Relaxed structures from a DFT study of these cases:
- bis(ethylbenzene)molybdenum adsorbed on a full inhibitor layer of butanethiol (bound by BuSH → C4H9S* + ½ H2; 5.9 per nm²) on bare Mo(110)
- the reaction Mo(PhEt)2 → C16H19Mo* + H* (by C-H scission; Mo(PhEt)2 = bis(ethylbenzene)molybdenum) at a full inhibitor layer of butanethiol (bound by BuSH → C4H9S* + ½ H2; 5.9 per nm²) on bare Mo(110)
- the reaction [C4H9S]* + Mo(PhEt)2 → [C4H9S]Mo(PhEt)* + PhEt (Mo(PhEt)2 = bis(ethylbenzene)molybdenum) at a full inhibitor layer of butanethiol (bound by BuSH → C4H9S* + ½ H2; 5.9 per nm²) on bare Mo(110)
- the reaction Mo(PhEt)2 → Mo(PhEt)* + PhEt* (Mo(PhEt)2 = bis(ethylbenzene)molybdenum) at a full inhibitor layer of butanethiol (bound by BuSH → C4H9S* + ½ H2; 5.9 per nm²) on bare Mo(110)
- bis(ethylbenzene)molybdenum adsorbed on a full inhibitor layer of butanethiol (bound by BuSH → C4H9S* + ½ H2; 5.9 per nm²), less one molecule per cell, on bare Mo(110)
- the reaction Mo(PhEt)2 → C16H19Mo* + H* (by C-H scission; Mo(PhEt)2 = bis(ethylbenzene)molybdenum) at a full inhibitor layer of butanethiol (bound by BuSH → C4H9S* + ½ H2; 5.9 per nm²), less one molecule per cell, on bare Mo(110)
- the reaction [C4H9S]* + Mo(PhEt)2 → [C4H9S]Mo(PhEt)* + PhEt (Mo(PhEt)2 = bis(ethylbenzene)molybdenum) at a full inhibitor layer of butanethiol (bound by BuSH → C4H9S* + ½ H2; 5.9 per nm²), less one molecule per cell, on bare Mo(110)
- the reaction Mo(PhEt)2 → Mo(PhEt)* + PhEt* (Mo(PhEt)2 = bis(ethylbenzene)molybdenum) at a full inhibitor layer of butanethiol (bound by BuSH → C4H9S* + ½ H2; 5.9 per nm²), less one molecule per cell, on bare Mo(110)

They can include metastable forms and reference structures, such as a clean host or a free molecule. Learned potentials proposed many of the starting structures, and made any amorphous part.

A slab (C48H92Mo89S8), relaxed in r2SCAN+rVV10 with the first 44 atoms held:
237
Lattice="12.9631 0 0 -6.1003 11.8623 0 0 0 32.5" pbc="T T F"
Mo 6.482 0 6
Mo 9.15 0.539 6
Mo 11.819 1.078 6
Mo 1.525 1.618 6
Mo 4.194 2.157 6
Mo 6.863 2.696 6
Mo 9.532 3.235 6
Mo -0.762 3.774 6
Mo 1.906 4.314 6
Mo 4.575 4.853 6
Mo 7.244 5.392 6
Mo -3.05 5.931 6
Mo -0.381 6.47 6
Mo 2.288 7.01 6
Mo 4.957 7.549 6
Mo 7.625 8.088 6
Mo -2.669 8.627 6
Mo 0 9.166 6
Mo 2.669 9.706 6
Mo 5.338 10.245 6
Mo -4.957 10.784 6
Mo -2.288 11.323 6
Mo 0 0 8.223
Mo 2.669 0.539 8.223
Mo 5.338 1.078 8.223
Mo 8.007 1.618 8.223
Mo 10.676 2.157 8.223
Mo 0.381 2.696 8.223
Mo 3.05 3.235 8.223
Mo 5.719 3.774 8.223
Mo 8.388 4.314 8.223
Mo -1.906 4.853 8.223
Mo 0.763 5.392 8.223
Mo 3.431 5.931 8.223
Mo 6.1 6.47 8.223
Mo 8.769 7.01 8.223
Mo -1.525 7.549 8.223
Mo 1.144 8.088 8.223
Mo 3.813 8.627 8.223
Mo 6.482 9.166 8.223
Mo -3.813 9.706 8.223
Mo -1.144 10.245 8.223
Mo 1.525 10.784 8.223
Mo 4.194 11.323 8.223
Mo 9.153 0.547 10.449
Mo 1.55 1.606 10.44
Mo 6.837 2.719 10.436
Mo 1.878 4.343 10.43
Mo 7.245 5.378 10.448
Mo 9.899 5.94 10.441
Mo -2.645 8.618 10.431
Mo 2.666 9.717 10.446
Mo 5.355 10.231 10.435
Mo -2.305 11.332 10.424
Mo 0.395 11.844 10.435
Mo 11.811 1.099 10.451
Mo 4.186 2.164 10.457
Mo 9.554 3.242 10.497
Mo -0.777 3.759 10.465
Mo 4.549 4.857 10.464
Mo -0.391 6.46 10.49
Mo 2.295 7.006 10.451
Mo 4.966 7.546 10.463
Mo 7.614 8.095 10.452
Mo 0.016 9.172 10.461
Mo -4.953 10.785 10.459
Mo 0.023 0.017 12.576
Mo 5.345 1.05 12.561
Mo 7.969 1.595 12.561
Mo 0.401 2.705 12.584
Mo 3.063 3.269 12.622
Mo 0.831 5.423 12.611
Mo 3.411 5.913 12.649
Mo 6.127 6.485 12.614
Mo 8.739 6.988 12.606
Mo -1.524 7.534 12.629
Mo 1.125 8.063 12.624
Mo 3.86 8.649 12.588
Mo -3.753 9.724 12.577
Mo -1.147 10.231 12.598
Mo 4.215 11.267 12.58
Mo 2.658 0.535 12.711
Mo 5.758 3.759 12.7
Mo 8.362 4.329 12.656
Mo -1.934 4.871 12.745
Mo 6.514 9.185 12.681
Mo 1.561 10.8 12.71
Mo 10.632 2.101 12.753
S 9.24 0.651 14.367
S 3.962 1.908 14.361
S -0.979 3.379 14.388
S 4.605 7.254 14.416
S 0.292 9.576 14.405
S -5.159 10.505 14.377
S -2.81 6.478 14.543
S 7.177 3.678 14.71
H -2.431 8.598 15.612
H 7.311 5.93 15.659
H -0.985 7.582 15.703
H 1.226 4.514 15.849
H -0.057 5.703 15.868
C -2.067 7.595 15.854
H 0.416 11.377 15.932
H 2.843 7.08 16.021
C 9.307 1.167 16.148
H 9.34 2.257 16.098
C 7.022 4.95 16.05
H 3.955 5.701 16.137
C 3.897 6.792 16.076
C 0.341 10.301 16.106
C 3.799 2.276 16.172
H 3.84 3.369 16.202
C -0.731 3.706 16.193
H 7.841 8.937 16.174
C 7.602 10.006 16.154
H 5.963 4.978 16.323
H 11.407 0.805 16.373
C 0.304 4.802 16.373
H 6.544 10.14 16.395
H 2.793 1.959 16.457
H 2.423 9.989 16.52
H -0.642 10.09 16.536
H 8.344 0.879 16.581
H 5.855 1.822 16.561
H -0.418 2.755 16.629
H -1.708 3.991 16.595
H -3.425 10.766 16.681
C 10.476 0.598 16.917
H 1.352 0.01 17.01
C 4.88 1.666 17.04
H 8.93 4.611 16.963
C 1.453 9.79 16.993
H 4.295 11.367 16.976
H 4.729 0.584 17.121
H 5.71 7.303 17.107
H 1.379 8.7 17.103
C -4.456 10.815 17.059
C 7.871 4.515 17.232
C 4.632 7.466 17.218
H 4.475 8.551 17.165
C -2.428 7.171 17.262
H 7.699 3.449 17.423
H -2.177 6.115 17.411
H -3.511 7.254 17.409
C 0.617 5.102 17.841
H 1.137 6.066 17.892
H 2.433 3.944 17.976
H -0.613 7.929 18.124
H -1.939 9.072 18.145
H 10.595 2.29 18.241
H 1.416 11.55 18.215
C 10.535 1.198 18.322
H 5.035 3.386 18.309
H 7.732 6.361 18.34
C -1.691 8.016 18.3
C 4.873 2.307 18.426
H -0.318 5.23 18.4
C 1.367 10.467 18.359
H 1 3.058 18.501
C 1.483 4.04 18.506
C 7.587 5.288 18.512
H -4.17 9.287 18.539
C -4.501 10.33 18.504
H -0.309 0.858 18.629
H 4.298 5.846 18.58
C 4.178 6.937 18.575
H 3.102 7.11 18.694
H 9.594 0.987 18.845
H 6.529 5.166 18.775
H 0.379 10.268 18.791
H 3.875 2.196 18.864
H 3.442 10.206 18.91
H 7.425 10.328 18.854
H 6.916 1.817 18.955
C 11.706 0.678 19.143
H -2.602 11.198 19.103
C 2.449 10.032 19.331
H 5.52 11.463 19.305
C 5.911 1.733 19.378
H 9.518 4.934 19.428
C -3.645 11.179 19.434
H 2.101 0.352 19.454
H 1.708 4.294 19.545
H 5.722 0.675 19.572
H 2.369 8.966 19.555
C 8.457 4.821 19.669
H 5.998 7.288 19.702
C 4.938 7.549 19.744
C -2.006 7.618 19.734
H 4.869 8.639 19.727
H 8.279 3.764 19.885
H -1.708 6.583 19.923
H -3.077 7.692 19.942
H 11.759 1.159 20.123
H 5.903 2.257 20.335
H 2.386 10.579 20.275
H 4.474 4.719 20.41
H -1.477 8.248 20.453
H -3.664 10.8 20.457
H 8.263 5.385 20.584
H 0.774 5.996 20.641
H 4.538 7.203 20.7
H 2.957 2.764 20.759
H -0.396 3.893 20.929
C 4.287 4.352 21.411
C 3.431 3.241 21.609
H 2.271 7.754 21.587
C 0.973 6.017 21.707
H 10.251 3.641 21.83
H -2.277 5.352 21.809
C -0.575 4.012 22.002
H 3.774 0.164 22.209
C 1.82 7.019 22.243
H 1.603 1.447 22.27
C -2.037 4.386 22.255
H 5.559 5.824 22.381
H -0.361 3.045 22.467
C 0.373 5.043 22.55
C 4.903 4.973 22.526
C 3.163 2.745 22.909
Mo 2.643 4.973 22.871
C 3.187 0.252 23.126
C 2.323 1.515 23.092
H -3.525 11.217 23.228
H -2.238 4.457 23.326
C 2.084 7.056 23.631
C 4.653 4.483 23.829
C 0.644 5.093 23.942
H 3.887 0.285 23.964
H 1.746 1.597 24.018
C 3.782 3.382 24.019
H 2.746 7.81 24.039
C 1.501 6.086 24.483
H 0.203 4.349 24.596
H 5.112 4.962 24.686
H 3.582 3.017 25.02
H 1.714 6.097 25.546

A slab (C32H72Mo88S8), relaxed in r2SCAN+rVV10 with the first 44 atoms held:
200
Lattice="12.9631 0 0 -6.1003 11.8623 0 0 0 27.5" pbc="T T F"
Mo 6.482 0 6
Mo 9.15 0.539 6
Mo 11.819 1.078 6
Mo 1.525 1.618 6
Mo 4.194 2.157 6
Mo 6.863 2.696 6
Mo 9.532 3.235 6
Mo -0.762 3.774 6
Mo 1.906 4.314 6
Mo 4.575 4.853 6
Mo 7.244 5.392 6
Mo -3.05 5.931 6
Mo -0.381 6.47 6
Mo 2.288 7.01 6
Mo 4.957 7.549 6
Mo 7.625 8.088 6
Mo -2.669 8.627 6
Mo 0 9.166 6
Mo 2.669 9.706 6
Mo 5.338 10.245 6
Mo -4.957 10.784 6
Mo -2.288 11.323 6
Mo 0 0 8.223
Mo 2.669 0.539 8.223
Mo 5.338 1.078 8.223
Mo 8.007 1.618 8.223
Mo 10.676 2.157 8.223
Mo 0.381 2.696 8.223
Mo 3.05 3.235 8.223
Mo 5.719 3.774 8.223
Mo 8.388 4.314 8.223
Mo -1.906 4.853 8.223
Mo 0.763 5.392 8.223
Mo 3.431 5.931 8.223
Mo 6.1 6.47 8.223
Mo 8.769 7.01 8.223
Mo -1.525 7.549 8.223
Mo 1.144 8.088 8.223
Mo 3.813 8.627 8.223
Mo 6.482 9.166 8.223
Mo -3.813 9.706 8.223
Mo -1.144 10.245 8.223
Mo 1.525 10.784 8.223
Mo 4.194 11.323 8.223
Mo 11.792 1.096 10.419
Mo 1.889 4.342 10.433
Mo 7.26 5.37 10.434
Mo -3.049 5.959 10.444
Mo 2.321 6.991 10.423
Mo 2.649 9.718 10.434
Mo 5.348 10.229 10.443
Mo -2.3 11.348 10.43
Mo 0.398 11.852 10.446
Mo 9.136 0.535 10.468
Mo 1.54 1.615 10.456
Mo 4.188 2.162 10.469
Mo 6.847 2.712 10.451
Mo 9.543 3.234 10.466
Mo -0.773 3.775 10.458
Mo 4.562 4.856 10.463
Mo -0.376 6.482 10.468
Mo 4.978 7.552 10.454
Mo 7.601 8.088 10.45
Mo -2.67 8.619 10.478
Mo 0 9.162 10.45
Mo -4.957 10.777 10.457
Mo -3.817 9.684 12.548
Mo 6.836 11.839 12.544
Mo 5.305 1.065 12.581
Mo 8.015 1.592 12.611
Mo 0.407 2.708 12.578
Mo 3.063 3.274 12.625
Mo 8.403 4.306 12.632
Mo -1.872 4.852 12.597
Mo 0.832 5.425 12.603
Mo 3.432 5.906 12.647
Mo 6.137 6.452 12.577
Mo 8.812 6.956 12.646
Mo 1.173 8.053 12.581
Mo 3.818 8.626 12.557
Mo -1.158 10.283 12.558
Mo 4.222 11.309 12.596
Mo 10.683 2.134 12.668
Mo 5.779 3.773 12.711
Mo 1.508 10.76 12.745
Mo 2.615 0.499 12.777
Mo -1.512 7.569 12.775
Mo 6.507 9.17 12.772
S 0.045 9.185 14.342
S 8.881 0.227 14.425
S 3.905 1.888 14.372
S -1.062 3.444 14.384
S 5.094 7.691 14.353
S -4.974 11.052 14.477
S 7.26 3.573 14.676
S -2.882 6.784 14.724
H 7.23 5.82 15.6
H 1.663 7.339 15.679
H 0.759 1.171 15.756
H -2.814 8.967 15.844
H 12.374 0.037 15.909
H 8.537 8.248 15.853
H 4.52 9.896 15.902
C 0.499 0.132 15.979
C 7.406 4.832 16.033
C -3.366 8.038 16.021
H 7.226 0.089 16.11
C -1.598 3.31 16.144
H 10.298 3.542 16.119
C 0.127 8.742 16.146
C 3.765 1.964 16.212
C 4.994 7.831 16.206
C 2.209 11.834 16.172
H 8.452 4.79 16.35
H -0.709 8.056 16.288
H 2.694 1.98 16.434
H 11.494 2.263 16.428
H 2.249 8.819 16.395
H 2.437 10.797 16.425
H 4.196 2.925 16.497
H 4.04 7.372 16.471
C 1.448 8.077 16.464
H 6.132 9.597 16.498
H -2.03 11.721 16.477
H 5.528 0.823 16.559
H 5.805 7.223 16.607
C 5.091 9.287 16.616
H -0.954 5.27 16.713
H -0.053 9.66 16.71
H 8.789 1.963 16.794
C 4.478 0.801 16.865
H 5.444 4.756 16.901
H 0.222 4.002 17.059
C -0.849 4.241 17.075
H 10.011 0.765 17.209
C 8.929 0.939 17.157
C 6.474 4.503 17.184
C -5.08 11.532 17.319
H -3.986 11.527 17.319
H 6.488 3.419 17.362
C -3.135 7.47 17.412
H 9.44 6.446 17.453
H -5.386 10.498 17.503
H -2.061 7.39 17.619
H 0.821 6.501 17.771
C 1.458 7.388 17.828
H 2.471 7.016 18.025
C 4.598 9.579 18.035
H 3.509 9.479 18.056
H 6.874 6.3 18.311
H 8.08 8.305 18.309
H 4.808 10.63 18.264
H 12.384 0.676 18.351
C 4.38 0.841 18.388
H 0.931 1.56 18.354
H -3.484 9.34 18.422
C 0.506 0.554 18.455
C 8.312 0.796 18.544
H 7.249 1.049 18.481
C -1.4 4.112 18.493
H 10.495 4.362 18.476
C 6.85 5.218 18.477
C -3.805 8.297 18.501
H 3.344 1.036 18.682
H -1.853 10.566 18.707
H -0.209 11.186 18.749
H 4.96 1.692 18.764
H -1.342 3.062 18.8
H 7.874 4.936 18.752
H -0.049 8.541 18.893
H 2.261 11.609 18.858
H 4.937 7.642 18.962
C 1.003 8.262 18.99
H 1.579 9.191 19.044
C -1.239 11.41 19.032
C 5.187 8.692 19.125
H 6.276 8.769 19.16
H 8.927 2.729 19.308
H -0.811 6.043 19.287
H 4.872 5.146 19.363
C -0.695 4.983 19.522
C 8.98 1.675 19.591
H 0.376 4.766 19.556
C 5.903 4.89 19.623
H 10.037 1.419 19.703
C -5.278 11.842 19.831
H 5.926 3.821 19.852
H 1.12 7.743 19.944
C -3.529 7.776 19.903
H 9.126 6.732 20.002
H 7.181 10.883 19.973
H -4.205 11.668 19.95
H -2.462 7.828 20.136
H 4.803 8.973 20.108
H -1.283 11.455 20.123
H -1.104 4.821 20.521
H 6.163 5.434 20.533
H 0.501 0.65 20.63
H 8.504 1.565 20.567
H -4.062 8.357 20.66

A slab (C48H92Mo89S8), relaxed in r2SCAN+rVV10 with the first 44 atoms held:
237
Lattice="12.9631 0 0 -6.1003 11.8623 0 0 0 32.5" pbc="T T F"
Mo 6.482 0 6
Mo 9.15 0.539 6
Mo 11.819 1.078 6
Mo 1.525 1.618 6
Mo 4.194 2.157 6
Mo 6.863 2.696 6
Mo 9.532 3.235 6
Mo -0.762 3.774 6
Mo 1.906 4.314 6
Mo 4.575 4.853 6
Mo 7.244 5.392 6
Mo -3.05 5.931 6
Mo -0.381 6.47 6
Mo 2.288 7.01 6
Mo 4.957 7.549 6
Mo 7.625 8.088 6
Mo -2.669 8.627 6
Mo 0 9.166 6
Mo 2.669 9.706 6
Mo 5.338 10.245 6
Mo -4.957 10.784 6
Mo -2.288 11.323 6
Mo 0 0 8.223
Mo 2.669 0.539 8.223
Mo 5.338 1.078 8.223
Mo 8.007 1.618 8.223
Mo 10.676 2.157 8.223
Mo 0.381 2.696 8.223
Mo 3.05 3.235 8.223
Mo 5.719 3.774 8.223
Mo 8.388 4.314 8.223
Mo -1.906 4.853 8.223
Mo 0.763 5.392 8.223
Mo 3.431 5.931 8.223
Mo 6.1 6.47 8.223
Mo 8.769 7.01 8.223
Mo -1.525 7.549 8.223
Mo 1.144 8.088 8.223
Mo 3.813 8.627 8.223
Mo 6.482 9.166 8.223
Mo -3.813 9.706 8.223
Mo -1.144 10.245 8.223
Mo 1.525 10.784 8.223
Mo 4.194 11.323 8.223
Mo 11.791 1.102 10.406
Mo 6.857 2.702 10.444
Mo -0.768 3.78 10.443
Mo 7.264 5.369 10.406
Mo -3.045 5.955 10.435
Mo 2.314 7.002 10.426
Mo 7.595 8.083 10.433
Mo 0.001 9.169 10.434
Mo 5.341 10.23 10.44
Mo -4.966 10.775 10.433
Mo -2.301 11.358 10.409
Mo 6.521 0.005 10.455
Mo 9.142 0.529 10.475
Mo 1.546 1.627 10.466
Mo 4.179 2.164 10.48
Mo 9.53 3.226 10.478
Mo 1.914 4.348 10.486
Mo 4.553 4.855 10.492
Mo -0.369 6.478 10.482
Mo 4.951 7.543 10.461
Mo -2.669 8.611 10.459
Mo 2.653 9.712 10.464
Mo 6.137 6.464 12.544
Mo -3.823 9.671 12.51
Mo -1.157 10.281 12.506
Mo 6.799 11.843 12.516
Mo 5.313 1.068 12.568
Mo 10.708 2.159 12.632
Mo 0.425 2.707 12.595
Mo 5.791 3.771 12.606
Mo 8.402 4.328 12.608
Mo -1.885 4.857 12.586
Mo 0.788 5.394 12.604
Mo 8.794 6.952 12.63
Mo 1.186 8.073 12.616
Mo 3.812 8.635 12.552
Mo 4.223 11.338 12.607
Mo 2.589 0.436 12.724
Mo 1.492 10.77 12.747
Mo 8.033 1.612 12.77
Mo 3.047 3.249 12.783
Mo -1.539 7.596 12.757
Mo 6.51 9.173 12.764
Mo 3.492 5.845 12.924
H 1.82 6.585 13.726
S 5.191 7.676 14.337
S -0.062 9.215 14.306
S 3.898 1.551 14.381
S -1.05 3.472 14.381
S -5.043 10.938 14.395
S 8.909 0.102 14.49
S 7.234 3.307 14.54
S -2.972 6.885 14.733
H 2.957 3.76 14.989
C 3.411 4.773 15.016
H 4.466 4.587 15.26
H 0.731 1.038 15.701
H 8.364 8.336 15.769
H -3.037 9.117 15.759
H 6.198 11.807 15.789
C 0.424 0.003 15.888
H 8.763 4.642 15.878
H 10.27 2.796 15.962
H 1.306 7.517 15.981
C -3.538 8.168 15.966
C 11.315 3.091 16.083
C 7.759 4.256 16.064
H 7.075 5.108 16.075
H 1.652 5.466 16.078
H -0.309 6.856 16.124
H 6.704 7.286 16.118
C 5.617 7.395 16.1
C -0.211 8.98 16.116
H 5.524 0.027 16.187
C 3.929 1.451 16.214
C 2.728 5.418 16.256
H 5.168 6.433 16.341
H 1.938 10.708 16.316
C 2.297 11.735 16.271
H 7.553 0.556 16.394
H -1.074 2.223 16.416
H 3.073 6.449 16.381
H -1.264 9.085 16.36
H -2.159 11.171 16.368
H 4.508 2.32 16.536
C 0.353 7.641 16.501
H 2.904 1.579 16.571
H 0.323 9.808 16.574
C 4.559 0.155 16.688
H -2.241 5.025 16.802
H 4.078 8.687 16.84
H 5.671 9.416 16.784
H -0.528 4.743 16.887
C -1.498 4.258 17.037
C 5.14 8.486 17.02
H 9.984 1.066 17.112
C -5.192 11.34 17.211
C 9.471 0.122 17.317
H 8.447 2.674 17.342
C 7.677 3.452 17.35
H 7.532 10.278 17.29
H 4.132 11.2 17.257
H -4.102 11.415 17.271
H 6.712 2.935 17.412
C -3.3 7.644 17.373
C 2.966 4.625 17.536
H 9.149 6.681 17.466
H -2.235 7.425 17.51
H 0.932 3.934 17.718
H 5.074 5.098 17.732
H 1.925 9.232 17.783
C 0.576 7.537 18.004
C 1.936 3.841 18.11
C 4.256 4.5 18.116
C 4.719 0.181 18.206
H 0.428 1.31 18.186
H 12.151 0.099 18.332
H 0.767 6.496 18.28
C 0.272 0.243 18.362
H 8.754 4.969 18.42
H 2.673 7.772 18.426
C 1.769 8.379 18.446
H 8.106 8.732 18.362
H -3.325 9.557 18.366
H 5.313 1.062 18.472
H 10.357 3.254 18.546
C -1.651 3.778 18.474
H -0.333 7.837 18.535
C 5.364 8.091 18.475
C -3.784 8.571 18.482
H 0.268 10.668 18.499
H 3.734 0.354 18.647
C 7.866 4.351 18.576
H 7.027 5.054 18.639
H 6.396 7.74 18.597
H -1.312 9.907 18.621
C 8.859 0.173 18.722
H 8.033 0.894 18.71
H -0.884 3.024 18.689
H 4.727 7.234 18.724
C -0.753 10.816 18.844
H 2.305 11.069 18.956
C 2.189 2.895 19.135
C 4.535 3.535 19.113
H 5.679 10.114 19.115
H -2.307 5.671 19.29
C 5.093 9.248 19.415
H 4.041 9.538 19.374
H 5.534 3.446 19.512
C -1.584 4.885 19.51
H -0.591 5.337 19.526
H 1.657 8.777 19.456
H 10.388 1.453 19.599
H 1.377 2.335 19.574
C 3.504 2.711 19.62
C -5.281 11.716 19.729
H 1.887 0.075 19.8
C 9.833 0.545 19.836
H 8.972 3.075 19.943
C 8.027 3.613 19.9
C -3.519 8.042 19.884
H -5.401 10.647 19.917
H -0.717 10.925 19.932
Mo 2.926 4.807 20.022
H 8.944 7.082 20.045
H 4.463 11.621 20.016
H 7.24 2.873 20.066
H -2.45 7.891 20.06
H 3.714 1.98 20.394
H 0.31 0.39 20.534
H -1.8 4.505 20.513
H 5.343 9.022 20.454
H -3.884 8.738 20.644
H 8.01 4.311 20.74
H 5.841 6.879 20.737
H 0.991 7.157 20.692
H 3.398 7.816 20.682
H 9.297 0.715 20.773
C 1.74 6.486 21.093
C 3.105 6.854 21.08
H 0.299 4.944 21.614
C 1.341 5.232 21.611
C 4.103 5.977 21.59
H 6.158 5.465 21.72
C 5.551 6.373 21.659
C 2.32 4.366 22.154
C 3.681 4.744 22.151
H 2.032 3.393 22.537
H 4.429 4.053 22.529
H 5.253 8.189 22.817
C 5.847 7.273 22.86
H 6.902 7.554 22.889
H 5.603 6.767 23.796

A slab (C48H92Mo89S8), relaxed in r2SCAN+rVV10 with the first 44 atoms held:
237
Lattice="12.9631 0 0 -6.1003 11.8623 0 0 0 32.5" pbc="T T F"
Mo 6.482 0 6
Mo 9.15 0.539 6
Mo 11.819 1.078 6
Mo 1.525 1.618 6
Mo 4.194 2.157 6
Mo 6.863 2.696 6
Mo 9.532 3.235 6
Mo -0.762 3.774 6
Mo 1.906 4.314 6
Mo 4.575 4.853 6
Mo 7.244 5.392 6
Mo -3.05 5.931 6
Mo -0.381 6.47 6
Mo 2.288 7.01 6
Mo 4.957 7.549 6
Mo 7.625 8.088 6
Mo -2.669 8.627 6
Mo 0 9.166 6
Mo 2.669 9.706 6
Mo 5.338 10.245 6
Mo -4.957 10.784 6
Mo -2.288 11.323 6
Mo 0 0 8.223
Mo 2.669 0.539 8.223
Mo 5.338 1.078 8.223
Mo 8.007 1.618 8.223
Mo 10.676 2.157 8.223
Mo 0.381 2.696 8.223
Mo 3.05 3.235 8.223
Mo 5.719 3.774 8.223
Mo 8.388 4.314 8.223
Mo -1.906 4.853 8.223
Mo 0.763 5.392 8.223
Mo 3.431 5.931 8.223
Mo 6.1 6.47 8.223
Mo 8.769 7.01 8.223
Mo -1.525 7.549 8.223
Mo 1.144 8.088 8.223
Mo 3.813 8.627 8.223
Mo 6.482 9.166 8.223
Mo -3.813 9.706 8.223
Mo -1.144 10.245 8.223
Mo 1.525 10.784 8.223
Mo 4.194 11.323 8.223
Mo 11.794 1.106 10.407
Mo 1.529 1.618 10.435
Mo 6.852 2.692 10.45
Mo -0.778 3.781 10.44
Mo 7.268 5.377 10.405
Mo -3.045 5.958 10.439
Mo 2.317 7.005 10.415
Mo 7.603 8.094 10.437
Mo -0.004 9.167 10.445
Mo 5.356 10.235 10.444
Mo -2.294 11.357 10.437
Mo 6.511 0.012 10.485
Mo 9.146 0.522 10.456
Mo 4.179 2.14 10.484
Mo 9.52 3.223 10.478
Mo 1.921 4.324 10.494
Mo 4.567 4.857 10.457
Mo -0.365 6.473 10.477
Mo 4.958 7.548 10.461
Mo -2.666 8.613 10.468
Mo 2.656 9.71 10.457
Mo -4.955 10.785 10.454
Mo 12.948 0.002 12.535
Mo 6.147 6.486 12.539
Mo -3.812 9.698 12.533
Mo -1.133 10.264 12.547
Mo 10.706 2.156 12.619
Mo 0.412 2.694 12.605
Mo 2.999 3.269 12.642
Mo 5.751 3.747 12.553
Mo 8.399 4.336 12.603
Mo -1.881 4.849 12.592
Mo 0.771 5.401 12.583
Mo 8.792 6.956 12.632
Mo 1.192 8.069 12.609
Mo 3.824 8.639 12.555
Mo 4.239 11.336 12.581
Mo 5.268 1.056 12.679
Mo 1.513 10.774 12.706
Mo 2.658 0.508 12.782
Mo 8.023 1.604 12.757
Mo 3.5 5.85 12.839
Mo -1.555 7.58 12.772
Mo 6.507 9.171 12.791
H 1.847 6.566 13.69
S -0.116 9.038 14.346
S 7.192 3.256 14.442
S -1.071 3.444 14.411
S 5.134 7.618 14.368
S -5.191 10.779 14.424
S 8.933 0.083 14.45
H 3.241 3.426 14.68
C 3.466 4.533 14.727
S 4.03 1.048 14.799
S -3.018 6.78 14.751
H 4.519 4.507 15.042
H -2.022 10.57 15.411
H 1.569 5.054 15.665
H 8.208 8.125 15.735
H 5.966 11.546 15.765
H 0.546 0.712 15.949
H 10.196 2.584 15.866
C 2.624 4.991 15.944
H -0.114 6.504 15.856
H 8.643 4.409 15.979
H 1.419 7.337 16.047
C -3.725 7.942 16.045
H -3.215 8.907 16.012
C -5.923 11.545 15.977
C -2.15 11.491 15.982
C 11.223 2.908 16.055
C 7.628 4.02 16.076
H 6.948 4.874 16.138
C 5.422 7.181 16.143
C -0.271 8.608 16.127
H 1.835 10.534 16.093
C 2.215 11.556 16.147
H 2.939 5.995 16.24
H 5.045 6.16 16.225
H 7.481 0.384 16.274
H 11.81 2.033 16.346
H 6.509 7.15 16.257
H -1.336 8.593 16.344
H -3.181 11.526 16.332
C 0.393 7.293 16.422
H 0.191 9.427 16.673
H 0.791 3.217 16.848
H -2.422 4.771 16.864
H 3.739 8.292 16.888
H -0.201 11.292 16.872
C -1.678 4.006 17.098
C 2.769 4.021 17.091
H -0.711 4.517 17.067
H 7.245 9.772 17.141
H 3.997 10.919 17.137
H 9.868 0.794 17.162
H 6.524 2.544 17.191
C 4.78 8.086 17.167
H 5.294 9.051 17.171
C -1.203 11.602 17.166
H 8.271 2.35 17.257
C 7.468 3.094 17.268
H 8.863 6.283 17.339
C 7.375 10.846 17.271
C 3.242 11.7 17.25
C 1.732 3.108 17.37
C -3.643 7.277 17.412
H 4.98 0.788 17.458
H -4.533 10.993 17.508
H 4.804 4.556 17.599
H -2.592 7.103 17.668
C 3.998 3.853 17.777
C 0.399 6.977 17.914
H 0.881 6.007 18.077
H -1.632 9.713 18.139
C 1.931 2.009 18.233
H 12.361 0.527 18.307
H -0.632 6.876 18.271
H 7.583 8.18 18.291
H 1.119 1.33 18.429
H 2.146 8.155 18.367
C -1.67 10.782 18.371
H 5.559 10.815 18.413
C 6.516 11.332 18.441
H 10.171 2.79 18.463
C 11.055 3.434 18.492
H 8.356 4.601 18.494
C 8.642 8.057 18.535
H -2.727 11 18.549
H 7.822 0.458 18.618
C 4.221 2.744 18.625
C 7.526 3.896 18.57
H 4.097 6.632 18.605
C 4.847 7.43 18.55
H 0.629 9.009 18.631
H -3.901 9.064 18.576
C 2.554 11.609 18.612
H 6.624 4.512 18.656
H 5.82 6.932 18.655
C 1.121 8.042 18.723
H 2.099 10.618 18.706
H -1.06 2.792 18.76
C 3.183 1.81 18.852
H 5.175 2.618 19.119
H 10.069 5.19 19.269
H 3.331 0.982 19.53
Mo 2.479 3.787 19.533
C -2.088 4.514 19.543
H -1.182 5.111 19.63
H 3.714 8.935 19.631
H 0.154 10.745 19.563
H 10.132 0.92 19.699
C 4.668 8.408 19.701
H 5.462 9.153 19.7
C -0.887 11.047 19.653
C 9.543 0.008 19.823
H 8.648 2.513 19.806
C 7.715 3.072 19.837
H 1.16 7.808 19.786
C 7.164 11.129 19.806
H 5.215 0.247 19.908
H 8.288 6.423 19.93
C 8.756 7.411 19.909
H -4.865 11.689 19.892
H 6.912 2.346 19.988
H 7.404 10.078 19.979
H 4.143 11.056 19.998
H -3.163 7.291 20.209
H 10.639 4.1 20.527
H 0.454 5.968 20.478
H -1.316 10.5 20.497
H 5.29 5.795 20.606
H 2.839 6.672 20.614
H 6.504 11.46 20.612
H 8.938 0.12 20.726
H 7.749 3.717 20.717
H 4.699 7.906 20.669
H 8.262 8.021 20.67
C 1.206 5.257 20.796
C 2.56 5.659 20.872
H -0.205 3.623 21.055
C 0.827 3.934 21.118
C 3.564 4.742 21.288
H 5.626 4.259 21.377
C 5 5.152 21.44
C 1.815 3.018 21.551
C 3.163 3.43 21.65
H 1.544 1.993 21.783
H 3.923 2.709 21.936
C 5.261 5.869 22.766
H 6.309 6.164 22.853
H 4.647 6.769 22.852
H 5.016 5.223 23.611
